Relaxed structures from a DFT study of a neutral Sn atom on Ge's site in clean Ge(001)-2×1

They can include metastable forms and reference structures, such as a clean host or a free molecule. Learned potentials proposed many of the starting structures, and made any amorphous part.

A slab (Ge111H16Sn), relaxed in r2SCAN+rVV10 with the first 32 atoms held:
128
Lattice="11.3144 0 0 0 11.3144 0 0 0 32.5" pbc="T T F"
H 3.415 0.586 6
H 9.072 0.586 6
H 5.071 2.242 6
H 10.728 2.242 6
H 0.586 3.415 6
H 6.244 3.415 6
H 2.242 5.071 6
H 7.899 5.071 6
H 3.415 6.244 6
H 9.072 6.244 6
H 5.071 7.899 6
H 10.728 7.899 6
H 0.586 9.072 6
H 6.244 9.072 6
H 2.242 10.728 6
H 7.899 10.728 6
Ge 4.243 1.414 7
Ge 9.9 1.414 7
Ge 1.414 4.243 7
Ge 7.072 4.243 7
Ge 4.243 7.072 7
Ge 9.9 7.072 7
Ge 1.414 9.9 7
Ge 7.072 9.9 7
Ge 0 0 8.414
Ge 5.657 0 8.414
Ge 2.829 2.829 8.414
Ge 8.486 2.829 8.414
Ge 0 5.657 8.414
Ge 5.657 5.657 8.414
Ge 2.829 8.486 8.414
Ge 8.486 8.486 8.414
Ge 1.415 1.415 9.818
Ge 7.071 1.414 9.824
Ge 4.243 4.243 9.825
Ge 9.9 4.243 9.818
Ge 1.414 7.071 9.824
Ge 7.072 7.072 9.818
Ge 4.243 9.9 9.818
Ge 9.9 9.9 9.824
Ge 2.829 0 11.225
Ge 8.486 0 11.238
Ge 0 2.829 11.225
Ge 5.657 2.828 11.238
Ge 2.828 5.657 11.238
Ge 8.486 5.657 11.226
Ge 0 8.485 11.238
Ge 5.657 8.486 11.226
Ge 4.238 1.409 12.644
Ge 9.905 1.419 12.643
Ge 1.409 4.238 12.644
Ge 7.077 4.247 12.644
Ge 4.248 7.077 12.644
Ge 9.896 7.066 12.644
Ge 1.419 9.905 12.644
Ge 7.067 9.895 12.645
Ge 0.004 0.004 14.056
Ge 2.818 2.817 14.056
Ge 8.497 2.839 14.057
Ge 5.661 5.661 14.056
Ge 11.31 5.653 14.058
Ge 2.839 8.497 14.057
Ge 8.476 8.476 14.056
Ge 5.653 11.31 14.058
Ge 7.076 1.418 15.447
Ge 4.238 4.239 15.446
Ge 1.417 7.077 15.447
Ge 9.897 9.897 15.448
Ge 1.411 1.41 15.491
Ge 9.904 4.245 15.493
Ge 7.068 7.067 15.489
Ge 4.246 9.903 15.493
Ge 5.658 2.83 16.849
Ge 2.828 5.658 16.849
Ge 2.828 0.001 16.915
Ge 8.485 0 16.852
Ge 0.002 2.827 16.915
Ge 8.485 5.657 16.912
Ge -0.001 8.487 16.852
Ge 5.658 8.483 16.913
Ge 4.268 1.439 18.295
Ge 9.876 1.392 18.297
Ge 7.047 4.221 18.297
Ge 1.44 4.266 18.296
Ge 4.222 7.046 18.295
Ge 9.919 7.096 18.295
Ge 1.393 9.876 18.299
Ge 7.096 9.917 18.296
Ge 5.677 0.016 19.704
Ge 8.43 2.777 19.711
Ge 2.891 2.89 19.711
Ge 5.639 5.639 19.714
Ge 0.017 5.677 19.703
Ge 2.779 8.428 19.711
Ge 8.537 8.536 19.718
Ge 11.293 11.293 19.709
Ge 1.435 1.443 21.003
Ge 9.875 4.23 21.017
Ge 7.085 7.093 21.033
Ge 4.222 9.881 21.017
Ge 7.05 1.388 21.219
Ge 4.271 4.268 21.241
Ge 1.391 7.046 21.219
Ge 9.921 9.917 21.23
Ge 2.821 0.007 22.397
Ge 0 2.832 22.398
Ge 8.477 5.651 22.428
Ge 5.644 8.487 22.429
Ge 5.66 2.811 22.681
Ge 2.816 5.656 22.682
Ge 0.002 8.477 22.674
Ge 8.482 11.313 22.674
Ge 4.092 1.427 24.002
Ge 9.893 1.547 23.991
Ge 1.443 4.08 24.007
Ge 7.279 4.128 24.005
Ge 9.761 7.1 24.023
Ge 4.141 7.27 24.004
Ge 7.117 9.75 24.028
Ge 1.555 9.879 23.994
Ge 0.705 0.692 24.779
Ge 10.617 4.942 24.794
Ge 4.958 10.601 24.794
Sn 6.39 6.377 24.996
Ge 2.394 2.379 25.615
Ge 8.966 3.215 25.614
Ge 3.226 8.954 25.615
Ge 8.25 8.234 25.702

A slab (Ge111H16Sn), relaxed in r2SCAN+rVV10 with the first 32 atoms held:
128
Lattice="11.3144 0 0 0 11.3144 0 0 0 32.5" pbc="T T F"
H 3.415 0.586 6
H 9.072 0.586 6
H 5.071 2.242 6
H 10.728 2.242 6
H 0.586 3.415 6
H 6.244 3.415 6
H 2.242 5.071 6
H 7.899 5.071 6
H 3.415 6.244 6
H 9.072 6.244 6
H 5.071 7.899 6
H 10.728 7.899 6
H 0.586 9.072 6
H 6.244 9.072 6
H 2.242 10.728 6
H 7.899 10.728 6
Ge 4.243 1.414 7
Ge 9.9 1.414 7
Ge 1.414 4.243 7
Ge 7.072 4.243 7
Ge 4.243 7.072 7
Ge 9.9 7.072 7
Ge 1.414 9.9 7
Ge 7.072 9.9 7
Ge 0 0 8.414
Ge 5.657 0 8.414
Ge 2.829 2.829 8.414
Ge 8.486 2.829 8.414
Ge 0 5.657 8.414
Ge 5.657 5.657 8.414
Ge 2.829 8.486 8.414
Ge 8.486 8.486 8.414
Ge 1.414 1.414 9.818
Ge 7.072 1.414 9.824
Ge 4.243 4.243 9.824
Ge 9.9 4.243 9.818
Ge 1.414 7.071 9.824
Ge 7.071 7.071 9.818
Ge 4.243 9.9 9.818
Ge 9.9 9.9 9.824
Ge 2.828 0 11.226
Ge 8.486 0 11.238
Ge 0 2.828 11.226
Ge 5.657 2.828 11.237
Ge 2.828 5.657 11.238
Ge 8.485 5.658 11.227
Ge 0 8.486 11.238
Ge 5.657 8.485 11.227
Ge 4.238 1.41 12.644
Ge 9.904 1.419 12.645
Ge 1.41 4.237 12.644
Ge 7.076 4.247 12.644
Ge 4.247 7.076 12.644
Ge 9.895 7.068 12.645
Ge 1.42 9.905 12.644
Ge 7.067 9.895 12.644
Ge 0.011 0.01 14.056
Ge 2.824 2.825 14.058
Ge 8.49 2.833 14.057
Ge 11.303 5.646 14.056
Ge 5.666 5.666 14.056
Ge 2.833 8.49 14.057
Ge 8.482 8.483 14.058
Ge 5.646 11.303 14.056
Ge 7.065 1.412 15.446
Ge 1.409 7.067 15.446
Ge 9.905 9.907 15.45
Ge 1.419 1.416 15.492
Ge 4.245 4.247 15.451
Ge 9.898 4.238 15.492
Ge 7.075 7.073 15.488
Ge 4.24 9.895 15.492
Ge 2.83 -0.001 16.915
Ge 8.484 0.006 16.851
Ge 0.002 2.828 16.914
Ge 5.654 2.826 16.854
Ge 2.826 5.659 16.854
Ge 8.484 5.656 16.911
Ge 0 8.485 16.851
Ge 5.659 8.482 16.911
Ge 4.266 1.433 18.303
Ge 9.877 1.396 18.298
Ge 7.048 4.219 18.295
Ge 1.437 4.265 18.3
Ge 4.224 7.046 18.297
Ge 9.921 7.092 18.294
Ge 1.396 9.873 18.295
Ge 7.097 9.92 18.29
Ge 5.716 0.044 19.71
Ge 2.849 2.85 19.717
Ge 8.467 2.819 19.714
Ge 5.601 5.596 19.713
Ge 0.049 5.71 19.71
Ge 2.818 8.467 19.713
Ge 8.503 8.503 19.706
Ge 11.256 11.253 19.702
Ge 1.375 1.398 21.006
Ge 9.902 4.29 21.034
Ge 7.038 7.059 21.013
Ge 4.268 9.923 21.032
Ge 7.097 1.43 21.216
Ge 4.227 4.217 21.24
Ge 1.441 7.086 21.216
Ge 9.881 9.871 21.222
Ge 2.814 0.012 22.404
Ge 11.296 2.833 22.407
Ge 8.456 5.687 22.432
Ge 5.656 8.475 22.429
Ge 5.672 2.812 22.677
Ge 2.824 5.657 22.678
Ge 0.014 8.481 22.665
Ge 8.493 11.313 22.667
Ge 4.286 1.247 24.007
Ge 10.079 1.34 24.015
Ge 1.276 4.246 23.999
Ge 7.087 4.335 24.011
Ge 9.96 6.922 24.01
Ge 4.367 7.04 24.023
Ge 6.947 9.917 24
Ge 1.387 10.049 24.001
Ge 2.148 2.108 24.791
Ge 9.232 3.481 24.763
Ge 3.524 9.188 24.764
Ge 7.882 7.841 24.855
Ge 0.46 0.417 25.625
Ge 10.888 5.191 25.603
Ge 5.227 10.85 25.602
Sn 6.088 6.042 25.882

A slab (Ge111H16Sn), relaxed in r2SCAN+rVV10 with the first 32 atoms held:
128
Lattice="11.3144 0 0 0 11.3144 0 0 0 32.5" pbc="T T F"
H 3.415 0.586 6
H 9.072 0.586 6
H 5.071 2.242 6
H 10.728 2.242 6
H 0.586 3.415 6
H 6.244 3.415 6
H 2.242 5.071 6
H 7.899 5.071 6
H 3.415 6.244 6
H 9.072 6.244 6
H 5.071 7.899 6
H 10.728 7.899 6
H 0.586 9.072 6
H 6.244 9.072 6
H 2.242 10.728 6
H 7.899 10.728 6
Ge 4.243 1.414 7
Ge 9.9 1.414 7
Ge 1.414 4.243 7
Ge 7.072 4.243 7
Ge 4.243 7.072 7
Ge 9.9 7.072 7
Ge 1.414 9.9 7
Ge 7.072 9.9 7
Ge 0 0 8.414
Ge 5.657 0 8.414
Ge 2.829 2.829 8.414
Ge 8.486 2.829 8.414
Ge 0 5.657 8.414
Ge 5.657 5.657 8.414
Ge 2.829 8.486 8.414
Ge 8.486 8.486 8.414
Ge 1.414 1.415 9.818
Ge 7.071 1.414 9.824
Ge 4.243 4.243 9.824
Ge 9.9 4.243 9.818
Ge 1.414 7.071 9.824
Ge 7.072 7.072 9.818
Ge 4.242 9.9 9.818
Ge 9.9 9.9 9.825
Ge 2.828 -0.001 11.226
Ge 8.486 0 11.238
Ge 0 2.829 11.225
Ge 5.657 2.827 11.238
Ge 2.829 5.657 11.238
Ge 8.486 5.658 11.226
Ge 0 8.485 11.238
Ge 5.657 8.487 11.225
Ge 4.237 1.408 12.645
Ge 9.906 1.419 12.643
Ge 1.409 4.238 12.644
Ge 7.076 4.247 12.643
Ge 4.249 7.077 12.643
Ge 9.896 7.066 12.645
Ge 1.419 9.904 12.645
Ge 7.066 9.896 12.644
Ge 0.004 0.005 14.056
Ge 2.817 2.817 14.056
Ge 8.497 2.839 14.055
Ge 5.663 5.661 14.055
Ge 11.311 5.653 14.058
Ge 2.841 8.495 14.056
Ge 8.475 8.477 14.056
Ge 5.652 11.309 14.058
Ge 7.075 1.42 15.445
Ge 4.237 4.241 15.444
Ge 1.419 7.076 15.448
Ge 9.894 9.9 15.447
Ge 1.411 1.409 15.492
Ge 9.905 4.245 15.492
Ge 7.071 7.064 15.49
Ge 4.248 9.9 15.494
Ge 5.659 2.836 16.846
Ge 0.001 8.491 16.848
Ge 8.481 0.002 16.852
Ge 11.312 2.824 16.916
Ge 2.826 5.654 16.853
Ge 8.492 5.66 16.916
Ge 5.658 8.476 16.914
Ge 2.831 11.313 16.914
Ge 4.272 1.441 18.287
Ge 9.871 1.391 18.301
Ge 7.053 4.223 18.295
Ge 1.435 4.261 18.297
Ge 4.222 7.039 18.3
Ge 9.933 7.097 18.298
Ge 1.392 9.877 18.297
Ge 7.099 9.911 18.294
Ge 5.677 0.013 19.693
Ge 8.43 2.784 19.717
Ge 2.887 2.879 19.705
Ge 5.648 5.637 19.719
Ge 0.022 5.676 19.716
Ge 2.771 8.424 19.708
Ge 8.552 8.54 19.717
Ge 11.29 11.294 19.711
Ge 1.416 1.453 21.01
Ge 9.851 4.257 21.031
Ge 7.086 7.116 21.027
Ge 4.201 9.896 21.001
Ge 7.057 1.372 21.212
Ge 4.269 4.254 21.223
Ge 1.407 7.038 21.238
Ge 9.934 9.916 21.244
Ge 11.308 2.868 22.397
Ge 8.47 5.7 22.445
Ge 5.648 8.531 22.397
Ge 2.774 11.298 22.399
Ge 5.598 2.738 22.649
Ge 8.506 0.014 22.686
Ge 2.864 5.655 22.689
Ge 0.009 8.464 22.698
Ge 4.055 1.379 23.989
Ge 9.982 1.524 23.994
Ge 1.471 4.089 24.002
Ge 9.763 7.092 24.04
Ge 4.29 7.218 23.99
Ge 1.611 9.786 24.028
Ge 7.118 9.767 24.008
Sn 7.257 4.057 24.213
Ge 0.789 0.625 24.769
Ge 10.67 4.952 24.831
Ge 4.964 10.582 24.799
Ge 6.406 6.415 24.899
Ge 2.405 2.37 25.613
Ge 8.095 8.12 25.639
Ge 3.312 8.864 25.627
Ge 9.206 3.134 25.79

A slab (Ge111H16Sn), relaxed in r2SCAN+rVV10 with the first 32 atoms held:
128
Lattice="11.3144 0 0 0 11.3144 0 0 0 32.5" pbc="T T F"
H 3.415 0.586 6
H 9.072 0.586 6
H 5.071 2.242 6
H 10.728 2.242 6
H 0.586 3.415 6
H 6.244 3.415 6
H 2.242 5.071 6
H 7.899 5.071 6
H 3.415 6.244 6
H 9.072 6.244 6
H 5.071 7.899 6
H 10.728 7.899 6
H 0.586 9.072 6
H 6.244 9.072 6
H 2.242 10.728 6
H 7.899 10.728 6
Ge 4.243 1.414 7
Ge 9.9 1.414 7
Ge 1.414 4.243 7
Ge 7.072 4.243 7
Ge 4.243 7.072 7
Ge 9.9 7.072 7
Ge 1.414 9.9 7
Ge 7.072 9.9 7
Ge 0 0 8.414
Ge 5.657 0 8.414
Ge 2.829 2.829 8.414
Ge 8.486 2.829 8.414
Ge 0 5.657 8.414
Ge 5.657 5.657 8.414
Ge 2.829 8.486 8.414
Ge 8.486 8.486 8.414
Ge 1.414 1.414 9.818
Ge 7.071 1.414 9.824
Ge 4.243 4.243 9.824
Ge 9.9 4.243 9.818
Ge 1.414 7.072 9.825
Ge 7.072 7.071 9.818
Ge 4.243 9.9 9.818
Ge 9.9 9.9 9.824
Ge 2.828 0 11.226
Ge 8.486 0 11.238
Ge 0.001 2.829 11.225
Ge 5.656 2.828 11.238
Ge 2.829 5.657 11.238
Ge 8.486 5.658 11.226
Ge 0 8.486 11.238
Ge 5.658 8.486 11.225
Ge 4.237 1.408 12.645
Ge 9.905 1.42 12.643
Ge 1.41 4.237 12.644
Ge 7.076 4.248 12.643
Ge 4.248 7.077 12.643
Ge 9.896 7.067 12.646
Ge 1.419 9.905 12.645
Ge 7.067 9.895 12.644
Ge 0.01 0.012 14.056
Ge 2.824 2.823 14.058
Ge 8.49 2.834 14.054
Ge 11.306 5.646 14.056
Ge 5.668 5.668 14.055
Ge 2.833 8.49 14.056
Ge 8.481 8.482 14.058
Ge 5.646 11.302 14.056
Ge 7.069 1.409 15.443
Ge 4.248 4.247 15.445
Ge 1.413 7.066 15.447
Ge 9.904 9.906 15.448
Ge 1.416 1.418 15.494
Ge 9.895 4.241 15.49
Ge 7.075 7.075 15.492
Ge 4.239 9.895 15.492
Ge 5.662 2.83 16.845
Ge 0.003 8.486 16.847
Ge 2.829 0 16.914
Ge 8.483 0 16.852
Ge 11.307 2.828 16.914
Ge 2.83 5.655 16.852
Ge 8.49 5.661 16.916
Ge 5.655 8.481 16.916
Ge 4.271 1.441 18.288
Ge 9.871 1.392 18.302
Ge 7.052 4.221 18.293
Ge 1.428 4.269 18.292
Ge 4.223 7.04 18.303
Ge 9.928 7.101 18.299
Ge 1.392 9.874 18.295
Ge 7.092 9.92 18.295
Ge 5.71 0.055 19.705
Ge 2.844 2.849 19.692
Ge 8.465 2.818 19.718
Ge 5.616 5.598 19.717
Ge 0.056 5.719 19.717
Ge 2.809 8.46 19.711
Ge 8.506 8.509 19.713
Ge 11.256 11.253 19.707
Ge 1.401 1.384 20.998
Ge 9.932 4.266 21.026
Ge 7.077 7.035 21.028
Ge 4.271 9.911 21.01
Ge 7.088 1.434 21.224
Ge 4.207 4.222 21.213
Ge 1.437 7.097 21.243
Ge 9.873 9.886 21.237
Ge 0.03 2.828 22.392
Ge 8.519 5.659 22.441
Ge 5.683 8.488 22.394
Ge 2.802 11.275 22.397
Ge 8.49 0.026 22.689
Ge 5.575 2.762 22.652
Ge 2.851 5.668 22.687
Ge 11.301 8.487 22.697
Ge 4.232 1.207 23.998
Ge 10.061 1.441 23.994
Ge 1.297 4.26 23.999
Ge 9.945 6.916 24.044
Ge 4.369 7.132 24.001
Ge 6.934 9.929 23.994
Ge 1.322 10.081 24.021
Sn 6.912 4.415 24.206
Ge 2.118 2.106 24.802
Ge 7.806 7.817 24.835
Ge 3.472 9.251 24.774
Ge 9.267 3.555 24.908
Ge 0.392 0.458 25.625
Ge 10.975 5.245 25.638
Ge 5.221 10.865 25.613
Ge 5.983 6.356 25.79

A slab (Ge111H16Sn), relaxed in r2SCAN+rVV10 with the first 32 atoms held:
128
Lattice="11.3144 0 0 0 11.3144 0 0 0 32.5" pbc="T T F"
H 3.415 0.586 6
H 9.072 0.586 6
H 5.071 2.242 6
H 10.728 2.242 6
H 0.586 3.415 6
H 6.244 3.415 6
H 2.242 5.071 6
H 7.899 5.071 6
H 3.415 6.244 6
H 9.072 6.244 6
H 5.071 7.899 6
H 10.728 7.899 6
H 0.586 9.072 6
H 6.244 9.072 6
H 2.242 10.728 6
H 7.899 10.728 6
Ge 4.243 1.414 7
Ge 9.9 1.414 7
Ge 1.414 4.243 7
Ge 7.072 4.243 7
Ge 4.243 7.072 7
Ge 9.9 7.072 7
Ge 1.414 9.9 7
Ge 7.072 9.9 7
Ge 0 0 8.414
Ge 5.657 0 8.414
Ge 2.829 2.829 8.414
Ge 8.486 2.829 8.414
Ge 0 5.657 8.414
Ge 5.657 5.657 8.414
Ge 2.829 8.486 8.414
Ge 8.486 8.486 8.414
Ge 1.415 1.415 9.819
Ge 7.072 1.413 9.823
Ge 4.242 4.244 9.823
Ge 9.9 4.243 9.819
Ge 1.414 7.071 9.824
Ge 7.072 7.072 9.818
Ge 4.243 9.9 9.818
Ge 9.9 9.9 9.824
Ge 2.829 0 11.227
Ge 8.486 0 11.238
Ge 0 2.829 11.227
Ge 5.657 2.829 11.234
Ge 2.828 5.657 11.238
Ge 8.485 5.657 11.227
Ge 0 8.486 11.237
Ge 5.657 8.486 11.227
Ge 4.24 1.412 12.642
Ge 9.906 1.418 12.645
Ge 1.409 4.239 12.646
Ge 7.074 4.245 12.642
Ge 4.248 7.076 12.645
Ge 9.896 7.067 12.644
Ge 1.418 9.904 12.644
Ge 7.067 9.895 12.645
Ge 0.004 0.003 14.058
Ge 2.821 2.819 14.056
Ge 8.494 2.838 14.056
Ge 5.661 5.659 14.056
Ge 11.31 5.654 14.059
Ge 2.838 8.497 14.057
Ge 8.476 8.475 14.057
Ge 5.653 11.313 14.056
Ge 1.416 1.409 15.489
Ge 7.077 1.417 15.451
Ge 4.236 4.241 15.451
Ge 9.9 4.247 15.489
Ge 1.417 7.077 15.451
Ge 7.07 7.063 15.488
Ge 4.245 9.908 15.488
Ge 9.896 9.896 15.451
Ge 2.828 -0.001 16.918
Ge 0 2.828 16.901
Ge 5.657 2.83 16.851
Ge 2.825 5.659 16.858
Ge 8.487 5.657 16.918
Ge 0 8.487 16.858
Ge 5.658 8.485 16.899
Ge 8.487 11.313 16.859
Ge 4.268 1.438 18.298
Ge 9.892 1.392 18.293
Ge 7.049 4.218 18.299
Ge 1.423 4.263 18.294
Ge 4.22 7.064 18.29
Ge 9.925 7.094 18.305
Ge 1.391 9.878 18.306
Ge 7.094 9.906 18.291
Ge 5.674 0 19.696
Ge 8.448 2.773 19.701
Ge 2.869 2.882 19.7
Ge 0.014 5.673 19.724
Ge 5.64 5.657 19.696
Ge 2.772 8.432 19.723
Ge 8.544 8.537 19.723
Ge 11.299 11.298 19.725
Ge 1.438 1.441 21.038
Ge 9.867 4.225 21.039
Ge 7.093 7.091 21.032
Ge 4.212 9.889 21.032
Ge 7.105 1.333 21.178
Ge 4.213 4.32 21.177
Ge 1.386 7.054 21.244
Ge 9.931 9.915 21.245
Ge 11.311 2.835 22.425
Ge 8.492 5.676 22.448
Ge 5.653 8.491 22.409
Ge 2.808 11.304 22.447
Ge 2.822 5.662 22.686
Ge 0.001 8.483 22.693
Ge 8.496 11.305 22.689
Sn 5.659 2.825 22.767
Ge 9.877 1.565 24.02
Ge 1.457 4.081 24.024
Ge 9.759 7.122 24.028
Ge 4.251 7.199 24.007
Ge 1.565 9.833 24.031
Ge 7.08 9.759 24.014
Ge 3.997 1.361 24.156
Ge 7.329 4.276 24.161
Ge 0.675 0.656 24.82
Ge 10.659 4.986 24.819
Ge 6.408 6.407 24.864
Ge 4.92 10.543 24.864
Ge 8.082 8.114 25.639
Ge 3.244 8.837 25.636
Ge 2.298 2.364 25.699
Ge 9.036 3.279 25.697

A slab (Ge111H16Sn), relaxed in r2SCAN+rVV10 with the first 32 atoms held:
128
Lattice="11.3144 0 0 0 11.3144 0 0 0 32.5" pbc="T T F"
H 3.415 0.586 6
H 9.072 0.586 6
H 5.071 2.242 6
H 10.728 2.242 6
H 0.586 3.415 6
H 6.244 3.415 6
H 2.242 5.071 6
H 7.899 5.071 6
H 3.415 6.244 6
H 9.072 6.244 6
H 5.071 7.899 6
H 10.728 7.899 6
H 0.586 9.072 6
H 6.244 9.072 6
H 2.242 10.728 6
H 7.899 10.728 6
Ge 4.243 1.414 7
Ge 9.9 1.414 7
Ge 1.414 4.243 7
Ge 7.072 4.243 7
Ge 4.243 7.072 7
Ge 9.9 7.072 7
Ge 1.414 9.9 7
Ge 7.072 9.9 7
Ge 0 0 8.414
Ge 5.657 0 8.414
Ge 2.829 2.829 8.414
Ge 8.486 2.829 8.414
Ge 0 5.657 8.414
Ge 5.657 5.657 8.414
Ge 2.829 8.486 8.414
Ge 8.486 8.486 8.414
Ge 1.414 1.414 9.818
Ge 7.072 1.414 9.823
Ge 4.242 4.243 9.823
Ge 9.9 4.243 9.819
Ge 1.415 7.071 9.824
Ge 7.071 7.071 9.819
Ge 4.243 9.901 9.819
Ge 9.9 9.9 9.824
Ge 2.829 0.001 11.227
Ge 8.486 0 11.238
Ge -0.001 2.829 11.227
Ge 5.657 2.829 11.234
Ge 2.828 5.657 11.238
Ge 8.486 5.657 11.227
Ge 0 8.486 11.237
Ge 5.657 8.486 11.227
Ge 4.241 1.412 12.642
Ge 9.905 1.419 12.645
Ge 1.409 4.238 12.645
Ge 7.074 4.246 12.642
Ge 4.247 7.077 12.646
Ge 9.896 7.068 12.645
Ge 1.419 9.904 12.644
Ge 7.067 9.894 12.645
Ge 0.011 0.009 14.057
Ge 2.827 2.825 14.056
Ge 8.487 2.832 14.056
Ge 11.304 5.647 14.057
Ge 5.667 5.665 14.056
Ge 2.831 8.491 14.059
Ge 8.483 8.481 14.059
Ge 5.648 11.306 14.056
Ge 1.424 1.415 15.488
Ge 7.068 1.409 15.451
Ge 9.893 4.24 15.488
Ge 4.244 4.25 15.451
Ge 1.408 7.069 15.451
Ge 7.077 7.07 15.489
Ge 4.239 9.9 15.489
Ge 9.904 9.905 15.451
Ge 8.487 0.001 16.859
Ge 0.001 2.828 16.899
Ge 5.654 2.829 16.851
Ge 2.826 5.663 16.859
Ge 8.487 5.657 16.918
Ge 5.658 8.485 16.902
Ge 11.311 8.486 16.858
Ge 2.829 11.312 16.918
Ge 4.268 1.436 18.299
Ge 9.896 1.391 18.293
Ge 7.048 4.217 18.297
Ge 1.423 4.265 18.29
Ge 4.224 7.063 18.295
Ge 9.923 7.094 18.307
Ge 1.393 9.873 18.304
Ge 7.095 9.908 18.292
Ge 5.713 0.038 19.701
Ge 2.828 2.846 19.696
Ge 8.485 2.812 19.697
Ge 5.605 5.615 19.701
Ge 0.054 5.712 19.724
Ge 2.813 8.472 19.726
Ge 8.501 8.501 19.725
Ge 11.265 11.255 19.723
Ge 1.388 1.399 21.032
Ge 9.905 4.28 21.033
Ge 7.038 7.054 21.038
Ge 4.254 9.942 21.039
Ge 7.155 1.379 21.177
Ge 4.168 4.27 21.177
Ge 1.435 7.097 21.244
Ge 9.889 9.865 21.244
Ge 11.299 2.838 22.409
Ge 8.491 5.687 22.449
Ge 5.641 8.495 22.425
Ge 2.805 0.004 22.451
Ge 2.826 5.658 22.687
Ge 0.007 8.48 22.693
Ge 8.498 11.299 22.686
Sn 5.663 2.824 22.767
Ge 10.047 1.393 24.014
Ge 1.296 4.219 24.004
Ge 9.984 6.909 24.037
Ge 4.412 7.018 24.027
Ge 6.931 9.909 24.015
Ge 1.376 10.033 24.026
Ge 4.226 1.147 24.167
Ge 7.135 4.481 24.153
Ge 7.846 7.798 24.819
Ge 3.513 9.132 24.818
Ge 2.092 2.061 24.861
Ge 9.264 3.55 24.864
Ge 0.38 0.392 25.637
Ge 10.972 5.222 25.638
Ge 6.133 6.179 25.698
Ge 5.223 10.751 25.699

A slab (Ge111H16Sn), relaxed in r2SCAN+rVV10 with the first 32 atoms held:
128
Lattice="11.3144 0 0 0 11.3144 0 0 0 32.5" pbc="T T F"
H 3.415 0.586 6
H 9.072 0.586 6
H 5.071 2.242 6
H 10.728 2.242 6
H 0.586 3.415 6
H 6.244 3.415 6
H 2.242 5.071 6
H 7.899 5.071 6
H 3.415 6.244 6
H 9.072 6.244 6
H 5.071 7.899 6
H 10.728 7.899 6
H 0.586 9.072 6
H 6.244 9.072 6
H 2.242 10.728 6
H 7.899 10.728 6
Ge 4.243 1.414 7
Ge 9.9 1.414 7
Ge 1.414 4.243 7
Ge 7.072 4.243 7
Ge 4.243 7.072 7
Ge 9.9 7.072 7
Ge 1.414 9.9 7
Ge 7.072 9.9 7
Ge 0 0 8.414
Ge 5.657 0 8.414
Ge 2.829 2.829 8.414
Ge 8.486 2.829 8.414
Ge 0 5.657 8.414
Ge 5.657 5.657 8.414
Ge 2.829 8.486 8.414
Ge 8.486 8.486 8.414
Ge 1.415 1.414 9.817
Ge 7.071 1.414 9.825
Ge 4.243 4.243 9.825
Ge 9.9 4.242 9.817
Ge 1.414 7.071 9.825
Ge 7.071 7.072 9.817
Ge 4.242 9.9 9.817
Ge 9.9 9.9 9.825
Ge 2.828 0 11.225
Ge 8.486 0 11.238
Ge 0 2.828 11.224
Ge 5.657 2.829 11.24
Ge 2.829 5.657 11.238
Ge 8.486 5.657 11.223
Ge 0 8.486 11.24
Ge 5.657 8.487 11.224
Ge 4.237 1.409 12.645
Ge 9.907 1.419 12.644
Ge 1.409 4.236 12.643
Ge 7.078 4.251 12.644
Ge 4.249 7.078 12.643
Ge 9.894 7.064 12.644
Ge 1.421 9.906 12.645
Ge 7.065 9.896 12.644
Ge 0.006 0.004 14.058
Ge 2.816 2.818 14.057
Ge 8.5 2.842 14.054
Ge 11.31 5.65 14.056
Ge 5.662 5.665 14.057
Ge 2.842 8.496 14.057
Ge 8.472 8.472 14.054
Ge 5.651 11.31 14.058
Ge 7.075 1.425 15.44
Ge 4.238 4.243 15.444
Ge 1.419 7.072 15.443
Ge 9.895 9.891 15.44
Ge 1.41 1.411 15.496
Ge 9.907 4.244 15.497
Ge 7.066 7.069 15.497
Ge 4.248 9.902 15.496
Ge 8.485 0.001 16.834
Ge 5.659 2.837 16.844
Ge 11.313 8.48 16.844
Ge 2.83 -0.001 16.916
Ge 0.002 2.827 16.926
Ge 2.827 5.657 16.851
Ge 8.487 5.657 16.916
Ge 5.657 8.486 16.926
Ge 4.272 1.445 18.288
Ge 9.872 1.375 18.291
Ge 7.048 4.222 18.299
Ge 1.445 4.267 18.307
Ge 4.213 7.045 18.305
Ge 9.926 7.092 18.297
Ge 1.387 9.868 18.288
Ge 7.101 9.938 18.292
Ge 5.678 0.034 19.706
Ge 8.418 2.753 19.702
Ge 2.898 2.879 19.717
Ge 5.639 5.639 19.72
Ge 0.018 5.675 19.719
Ge 2.762 8.432 19.716
Ge 8.557 8.56 19.701
Ge 11.293 11.279 19.705
Ge 1.44 1.416 20.997
Ge 9.91 4.154 20.989
Ge 7.051 7.174 20.988
Ge 4.205 9.908 21
Ge 7.05 1.389 21.249
Ge 4.274 4.262 21.249
Ge 1.389 7.047 21.247
Ge 9.927 9.92 21.249
Ge 2.821 0.005 22.404
Ge 0.03 2.798 22.384
Ge 5.618 8.53 22.388
Sn 8.478 5.664 22.565
Ge 5.639 2.803 22.721
Ge 2.831 5.654 22.685
Ge 0.026 8.504 22.72
Ge 8.49 11.312 22.699
Ge 4.043 1.445 24.02
Ge 9.924 1.545 24
Ge 1.391 4.108 23.968
Ge 4.283 7.192 23.963
Ge 7.068 9.758 24.007
Ge 1.628 9.85 24.024
Ge 7.133 4.044 24.267
Ge 9.855 7.248 24.262
Ge 0.746 0.677 24.796
Ge 10.61 5.038 24.848
Ge 6.381 6.258 24.842
Ge 4.932 10.62 24.797
Ge 2.356 2.433 25.616
Ge 3.32 8.865 25.616
Ge 9.033 3.209 25.698
Ge 7.958 8.085 25.695
